Relaxed structures: P63/mmc Hf(0001) on Fm-3m Al(111)

7 cells of Hf(0001) on 9 of Al(111), with [41-50] along [10-1]; the film is strained by +0.2% and +0.2% in the plane and +0.0% along its normal. The learned potential PET-MAD placed the film on the substrate, for up to three pairs of terminations. DFT then relaxed up to 6 Å on each side of the interface, with the rest of the substrate held and the rest of the film rigid, and the same atoms of each slab alone.

The strained slab of P63/mmc Hf(0001) alone (Hf35), relaxed in r2SCAN+rVV10:
35
Lattice="8.4381 0 0 -4.219 7.3076 0 0 0 23.04" pbc="T T F"
Hf 5.446 0.571 6.593
Hf 0.022 1.615 6.593
Hf 3.035 2.659 6.593
Hf 6.049 3.703 6.593
Hf 0.625 4.747 6.593
Hf 3.638 5.79 6.593
Hf -1.787 6.835 6.593
Hf 7.228 0.219 8.957
Hf 1.804 1.263 8.957
Hf 4.817 2.307 8.957
Hf -0.608 3.352 8.957
Hf 2.406 4.395 8.957
Hf -3.018 5.439 8.957
Hf -0.005 6.483 8.957
Hf 5.415 0.588 11.519
Hf -0.01 1.631 11.519
Hf 3.004 2.675 11.519
Hf 6.017 3.719 11.519
Hf 0.593 4.763 11.519
Hf 3.606 5.807 11.519
Hf -1.818 6.851 11.519
Hf 7.225 0.237 14.079
Hf 1.8 1.281 14.079
Hf 4.814 2.325 14.079
Hf -0.611 3.369 14.079
Hf 2.403 4.413 14.079
Hf -3.022 5.457 14.079
Hf -0.008 6.501 14.079
Hf 5.417 0.584 16.499
Hf -0.007 1.628 16.499
Hf 3.007 2.672 16.499
Hf 6.02 3.716 16.499
Hf 0.596 4.76 16.499
Hf 3.609 5.804 16.499
Hf -1.815 6.848 16.499
